Relaxed structures: P21/m MoTe2(001) on Fm-3m Cs2ZrCl6(111)

2 cells of MoTe2(001) on 1 of Cs2ZrCl6(111), with [1-10] along [10-1]; the film is strained by +4.3% and −0.2% in the plane and −3.1% along its normal. The learned potential PET-MAD placed the film on the substrate, for up to three pairs of terminations. DFT then relaxed up to 6 Å on each side of the interface, with the rest of the substrate held and the rest of the film rigid, and the same atoms of each slab alone.

The interface (24 Cl, 8 Cs, 8 Mo, 16 Te and 4 Zr atoms), relaxed in r2SCAN+rVV10:
60
Lattice="7.2954 0 0 -3.6477 6.318 0 0 0 48" pbc="T T F"
Cl 1.757 1.02 6.663
Cl 5.531 1.021 6.665
Cs 0.005 4.214 6.713
Cl 3.645 4.29 6.659
Zr -0.002 0.004 8.055
Cl -0.002 2.005 9.522
Cl -1.916 5.317 9.517
Cl 1.91 5.316 9.517
Cs 3.65 2.111 9.622
Cs 0 0 12.605
Cl 3.648 0.086 12.665
Cl 1.898 3.116 12.665
Cl 5.397 3.116 12.665
Zr 3.648 2.106 14.094
Cl 1.898 1.096 15.523
Cl 5.397 1.096 15.523
Cl 3.648 4.127 15.523
Cs 0 4.212 15.583
Cs 3.648 2.106 18.561
Cl 0 2.192 18.622
Cl -1.75 5.222 18.622
Cl 1.75 5.222 18.622
Zr 0 4.212 20.051
Cs 0 0 21.54
Cl -1.75 3.202 21.479
Cl 1.75 3.202 21.479
Cl 0 6.232 21.479
Cs 0.012 4.171 24.497
Cl 1.74 0.956 24.553
Cl 5.544 0.953 24.597
Cl 3.637 4.25 24.584
Zr 3.659 6.265 26.025
Cl 0.043 2.005 27.394
Cs 3.637 2.04 27.425
Cl -1.833 5.251 27.378
Cl 1.936 5.266 27.479
Te 0.357 0.108 30.639
Te -1.466 3.27 30.628
Te 4.045 0.139 31.208
Te 2.226 3.284 31.213
Mo 6.215 1.391 32.545
Mo 4.397 4.535 32.547
Mo 1.786 0.934 32.771
Mo -0.034 4.11 32.751
Te 2.136 5.354 34.048
Te 3.961 2.191 34.054
Te 0.352 2.224 34.673
Te -1.469 5.37 34.678
Te 5.082 0.724 37.455
Te 3.258 3.883 37.455
Te 1.401 0.708 38.088
Te -0.423 3.867 38.088
Mo 4.715 2.615 39.367
Mo 2.891 5.774 39.367
Mo 1.827 3.065 39.573
Mo 0.003 6.224 39.573
Te -0.34 1.807 40.906
Te -2.164 4.966 40.906
Te 3.28 1.8 41.491
Te 1.456 4.959 41.491

The strained slab of P21/m MoTe2(001) alone (8 Mo and 16 Te atoms), relaxed in r2SCAN+rVV10:
24
Lattice="7.2954 0 0 -3.6477 6.318 0 0 0 24" pbc="T T F"
Te 0.359 0.046 6.529
Te -1.466 3.211 6.523
Te 4.044 0.074 7.11
Te 2.221 3.229 7.12
Mo 6.217 1.329 8.438
Mo 4.398 4.477 8.442
Mo 1.785 0.882 8.662
Mo -0.043 4.054 8.659
Te 3.957 2.136 9.946
Te 2.134 5.298 9.947
Te 0.352 2.164 10.568
Te -1.475 5.321 10.579
Te 5.117 0.697 13.356
Te 3.293 3.856 13.356
Te 1.437 0.681 13.989
Te -0.387 3.84 13.989
Mo 4.751 2.587 15.269
Mo 2.927 5.746 15.269
Mo 1.862 3.038 15.474
Mo 0.038 6.197 15.474
Te -0.304 1.78 16.807
Te -2.128 4.938 16.807
Te 3.315 1.773 17.392
Te 1.491 4.932 17.392

The interface (24 Cl, 8 Cs, 8 Mo, 16 Te and 4 Zr atoms), relaxed in r2SCAN+rVV10:
60
Lattice="7.2954 0 0 -3.6477 6.318 0 0 0 48" pbc="T T F"
Cl 1.757 1.02 6.672
Cl 5.531 1.021 6.674
Cs 0.005 4.214 6.722
Cl 3.645 4.29 6.668
Zr -0.002 0.004 8.064
Cl -0.002 2.005 9.531
Cl -1.916 5.317 9.526
Cl 1.91 5.316 9.526
Cs 3.65 2.111 9.631
Cs 0 0 12.614
Cl 3.648 0.086 12.674
Cl 1.898 3.116 12.674
Cl 5.397 3.116 12.674
Zr 3.648 2.106 14.103
Cl 1.898 1.096 15.532
Cl 5.397 1.096 15.532
Cl 3.648 4.127 15.532
Cs 0 4.212 15.592
Cs 3.648 2.106 18.571
Cl 0 2.192 18.631
Cl -1.75 5.222 18.631
Cl 1.75 5.222 18.631
Zr 0 4.212 20.06
Cs 0 0 21.549
Cl -1.75 3.202 21.488
Cl 1.75 3.202 21.488
Cl 0 6.232 21.488
Cs 0.04 4.219 24.509
Cl 1.777 1.016 24.582
Cl 5.582 1.003 24.592
Cl 3.676 4.312 24.589
Zr 0.042 0.008 26.042
Cl 0.046 2.061 27.413
Cs 3.745 2.137 27.401
Cl -1.824 5.308 27.411
Cl 1.948 5.319 27.469
Te 1.723 0.976 30.594
Te -0.103 4.134 30.585
Te 5.328 0.96 31.169
Te 3.509 4.108 31.166
Mo 1.335 2.863 32.499
Mo -0.486 6.018 32.499
Mo 0.289 0.14 32.713
Mo -1.528 3.304 32.725
Te 3.59 2.05 34.005
Te 1.768 5.209 34.007
Te -0.087 2.028 34.631
Te -1.912 5.194 34.633
Te 4.592 0.528 37.43
Te 2.769 3.687 37.43
Te 0.987 0.546 38.054
Te -0.837 3.705 38.054
Mo 3.147 1.795 39.344
Mo 1.323 4.954 39.344
Mo 6.032 1.344 39.547
Mo 4.208 4.503 39.547
Te 0.897 2.595 40.873
Te -0.926 5.754 40.873
Te 4.575 2.612 41.47
Te 2.752 5.771 41.47

The strained slab of P21/m MoTe2(001) alone (8 Mo and 16 Te atoms), relaxed in r2SCAN+rVV10:
24
Lattice="7.2954 0 0 -3.6477 6.318 0 0 0 24" pbc="T T F"
Te 1.92 1.094 6.522
Te 0.096 4.253 6.527
Te 5.536 1.077 7.116
Te 3.711 4.234 7.113
Mo 1.538 2.978 8.437
Mo -0.288 6.143 8.438
Mo 0.498 0.259 8.66
Mo -1.328 3.425 8.663
Te 3.792 2.171 9.943
Te 1.97 5.328 9.943
Te 0.115 2.15 10.573
Te -1.708 5.312 10.576
Te 4.689 0.587 13.37
Te 2.866 3.746 13.37
Te 1.083 0.605 13.994
Te -0.74 3.764 13.994
Mo 3.244 1.853 15.285
Mo 1.42 5.012 15.285
Mo 6.129 1.402 15.487
Mo 4.305 4.561 15.487
Te 0.994 2.653 16.813
Te -0.829 5.812 16.813
Te 4.672 2.67 17.411
Te 2.849 5.829 17.411
